Relaxed structures: HfFe4Ge2

Films of HfFe4Ge2 with (100) faces were cut to different thicknesses. Each has the bulk's composition, and bare surfaces. Indices refer to the conventional cell of the ordered crystal (P42/mnm). The in-plane lattice was held at the bulk's, and all atoms relaxed.

The (100) surface of HfFe4Ge2 (P42/mnm), 3.5 Å film, spin-polarized, relaxed in r2SCAN:
7
Lattice="7.0026 0 0 0 3.9896 0 0 0 15.9651" pbc="T T F"
Ge 2.042 0 6.724
Fe 6.357 0 7.052
Fe 0.944 1.995 7.369
Hf 3.501 1.995 7.983
Fe 6.059 1.995 8.596
Fe 0.645 0 8.913
Ge 4.961 0 9.241

The (100) surface of HfFe4Ge2 (P42/mnm), 3.5 Å film, spin-polarized, relaxed in PBEsol:
7
Lattice="6.9058 0 0 0 3.7614 0 0 0 15.9651" pbc="T T F"
Ge 1.957 0 6.577
Fe 6.198 0 7.126
Fe 0.932 1.881 7.405
Hf 3.453 1.881 7.983
Fe 5.974 1.881 8.56
Fe 0.708 0 8.839
Ge 4.949 0 9.388

The (100) surface of HfFe4Ge2 (P42/mnm), 6.9 Å film, spin-polarized, relaxed in r2SCAN:
14
Lattice="7.0026 0 0 0 3.9896 0 0 0 19.4186" pbc="T T F"
Ge 1.986 0 6.496
Fe 0.703 1.995 6.628
Fe 6.377 0 7.088
Hf 3.117 1.995 8.128
Fe 1.01 0 8.81
Fe 6.411 1.995 8.803
Ge 4.906 0 9.068
Ge 1.404 1.995 10.351
Fe 2.91 0 10.616
Fe 4.511 1.995 10.608
Hf 6.618 0 11.29
Fe 2.876 1.995 12.33
Fe 4.205 0 12.79
Ge 5.487 1.995 12.922

The (100) surface of HfFe4Ge2 (P42/mnm), 6.9 Å film, spin-polarized, relaxed in PBEsol:
14
Lattice="6.9058 0 0 0 3.7614 0 0 0 19.4186" pbc="T T F"
Ge 1.891 0 6.416
Fe 0.747 1.881 7.21
Fe 6.219 0 7.257
Hf 3.198 1.881 8.094
Fe 1.03 0 8.701
Fe 6.248 1.881 8.978
Ge 4.838 0 9.222
Ge 1.385 1.881 10.197
Fe 2.795 0 10.44
Fe 4.483 1.881 10.718
Hf 6.651 0 11.324
Fe 4.2 0 12.209
Fe 2.766 1.881 12.162
Ge 5.344 1.881 13.003

The (100) surface of HfFe4Ge2 (P42/mnm), 10.4 Å film, spin-polarized, relaxed in r2SCAN:
21
Lattice="7.0026 0 0 0 3.9896 0 0 0 22.8721" pbc="T T F"
Ge 2.415 0 6.491
Fe 1.01 1.995 6.987
Fe 5.881 0 7.295
Hf 3.409 1.995 8.158
Fe 0.939 0 8.447
Fe 6.066 1.995 8.757
Ge 4.873 0 9.592
Ge 1.223 1.995 9.84
Fe 2.594 0 10.495
Fe 4.566 1.995 10.933
Hf 0 0 11.436
Fe 2.437 1.995 11.94
Fe 4.409 0 12.377
Ge 5.78 1.995 13.033
Ge 2.129 0 13.28
Fe 0.937 1.995 14.115
Fe 6.063 0 14.425
Hf 3.593 1.995 14.714
Fe 1.122 0 15.577
Fe 5.993 1.995 15.885
Ge 4.588 0 16.381

The (100) surface of HfFe4Ge2 (P42/mnm), 10.4 Å film, spin-polarized, relaxed in PBEsol:
21
Lattice="6.9058 0 0 0 3.7614 0 0 0 22.8721" pbc="T T F"
Ge 2.096 0 6.469
Fe 0.813 1.881 7.172
Fe 6.116 0 7.3
Hf 3.438 1.881 8.082
Fe 1.036 0 8.615
Fe 6.257 1.881 8.893
Ge 4.948 0 9.449
Ge 1.449 1.881 10.002
Fe 2.828 0 10.45
Fe 4.407 1.881 10.793
Hf 0 0 11.436
Fe 2.499 1.881 12.079
Fe 4.077 0 12.422
Ge 5.457 1.881 12.871
Ge 1.958 0 13.424
Fe 0.649 1.881 13.979
Fe 5.87 0 14.257
Hf 3.468 1.881 14.79
Fe 0.789 0 15.573
Fe 6.093 1.881 15.7
Ge 4.81 0 16.403
